Relaxed surfaces of Ru (P63/mmc)

Miller indices refer to the conventional cell with roughly a = 2.7 Å, c = 4.3 Å. A slab's termination, or an adsorbate's site, needn't be the most stable one. Unless it was free, the lattice is the bulk crystal's, which may come from another functional.

A (0001) slab (Ru6), relaxed in r2SCAN:
6
Lattice="2.7043 0 0 -1.3522 2.342 0 0 0 25.0713" pbc="T T F"
Ru 0 1.561 7.28
Ru 1.352 0.781 9.323
Ru 0 1.561 11.455
Ru 1.352 0.781 13.616
Ru 0 1.561 15.748
Ru 1.352 0.781 17.791

A (0001) slab with C added as an adsorbate (CRu42), relaxed in r2SCAN with the first 21 atoms held:
43
Lattice="-1.3522 7.0261 0 -6.7608 2.342 0 0 0 25.0713" pbc="T T F"
Ru -2.704 1.561 6.03
Ru -6.761 3.903 6.03
Ru -4.057 3.903 6.03
Ru -1.352 3.903 6.03
Ru -5.409 6.245 6.03
Ru -2.704 6.245 6.03
Ru -6.761 8.587 6.03
Ru -1.352 0.781 8.073
Ru -5.409 3.123 8.073
Ru -2.704 3.123 8.073
Ru -6.761 5.465 8.073
Ru -4.057 5.465 8.073
Ru -1.352 5.465 8.073
Ru -5.409 7.807 8.073
Ru -2.704 1.561 10.205
Ru -6.761 3.903 10.205
Ru -4.057 3.903 10.205
Ru -1.352 3.903 10.205
Ru -5.409 6.245 10.205
Ru -2.704 6.245 10.205
Ru -6.761 8.587 10.205
Ru -2.705 3.126 12.345
Ru -4.053 5.465 12.345
Ru -1.354 5.463 12.345
Ru -1.352 0.78 12.364
Ru -5.407 3.123 12.364
Ru -6.761 5.466 12.364
Ru -5.408 7.807 12.368
Ru -2.706 1.566 14.498
Ru -6.76 3.904 14.464
Ru -4.062 3.905 14.505
Ru -1.349 3.898 14.505
Ru -5.404 6.246 14.498
Ru -2.7 6.251 14.506
Ru -6.762 8.584 14.498
Ru -2.756 3.164 16.54
Ru -1.36 5.4 16.54
Ru -3.995 5.49 16.54
Ru -5.408 7.807 16.547
Ru -1.435 0.752 16.6
Ru -5.341 3.065 16.6
Ru -6.743 5.553 16.6
C -6.76 3.904 17.58

A (0001) slab with O added as an adsorbate (ORu42), relaxed in r2SCAN with the first 21 atoms held:
43
Lattice="-1.3522 7.0261 0 -6.7608 2.342 0 0 0 25.0713" pbc="T T F"
Ru -2.704 1.561 6.03
Ru -6.761 3.903 6.03
Ru -4.057 3.903 6.03
Ru -1.352 3.903 6.03
Ru -5.409 6.245 6.03
Ru -2.704 6.245 6.03
Ru -6.761 8.587 6.03
Ru -1.352 0.781 8.073
Ru -5.409 3.123 8.073
Ru -2.704 3.123 8.073
Ru -6.761 5.465 8.073
Ru -4.057 5.465 8.073
Ru -1.352 5.465 8.073
Ru -5.409 7.807 8.073
Ru -2.704 1.561 10.205
Ru -6.761 3.903 10.205
Ru -4.057 3.903 10.205
Ru -1.352 3.903 10.205
Ru -5.409 6.245 10.205
Ru -2.704 6.245 10.205
Ru -6.761 8.587 10.205
Ru -1.351 0.78 12.36
Ru -5.408 3.124 12.36
Ru -2.708 3.127 12.35
Ru -6.762 5.464 12.361
Ru -4.051 5.466 12.35
Ru -1.354 5.46 12.35
Ru -5.409 7.807 12.37
Ru -6.761 3.903 14.446
Ru -2.699 1.552 14.5
Ru -4.074 3.899 14.508
Ru -1.34 3.89 14.508
Ru -5.419 6.245 14.5
Ru -2.699 6.263 14.508
Ru -6.756 8.596 14.5
Ru -2.775 3.165 16.532
Ru -1.353 5.382 16.532
Ru -3.985 5.505 16.532
Ru -5.409 7.807 16.545
Ru -1.431 0.75 16.598
Ru -5.343 3.07 16.598
Ru -6.748 5.548 16.598
O -6.761 3.904 17.707

A (0001) slab with O added as an adsorbate (ORu42), relaxed in r2SCAN with the first 21 atoms held:
43
Lattice="-1.3522 7.0261 0 -6.7608 2.342 0 0 0 25.0713" pbc="T T F"
Ru -2.704 1.561 6.03
Ru -6.761 3.903 6.03
Ru -4.057 3.903 6.03
Ru -1.352 3.903 6.03
Ru -5.409 6.245 6.03
Ru -2.704 6.245 6.03
Ru -6.761 8.587 6.03
Ru -1.352 0.781 8.073
Ru -5.409 3.123 8.073
Ru -2.704 3.123 8.073
Ru -6.761 5.465 8.073
Ru -4.057 5.465 8.073
Ru -1.352 5.465 8.073
Ru -5.409 7.807 8.073
Ru -2.704 1.561 10.205
Ru -6.761 3.903 10.205
Ru -4.057 3.903 10.205
Ru -1.352 3.903 10.205
Ru -5.409 6.245 10.205
Ru -2.704 6.245 10.205
Ru -6.761 8.587 10.205
Ru -2.704 3.123 12.343
Ru -1.354 0.783 12.378
Ru -5.405 3.123 12.378
Ru -6.757 5.47 12.354
Ru -4.063 5.465 12.354
Ru -1.353 5.461 12.378
Ru -5.406 7.801 12.354
Ru -2.72 1.577 14.48
Ru -6.761 3.91 14.498
Ru -4.035 3.909 14.48
Ru -1.358 3.882 14.48
Ru -5.409 6.245 14.507
Ru -2.71 6.242 14.498
Ru -6.755 8.584 14.498
Ru -2.704 3.123 16.525
Ru -4.108 5.423 16.532
Ru -6.771 5.53 16.532
Ru -5.347 7.783 16.532
Ru -1.32 0.749 16.598
Ru -5.452 3.11 16.598
Ru -1.341 5.508 16.598
O 0 0 17.945
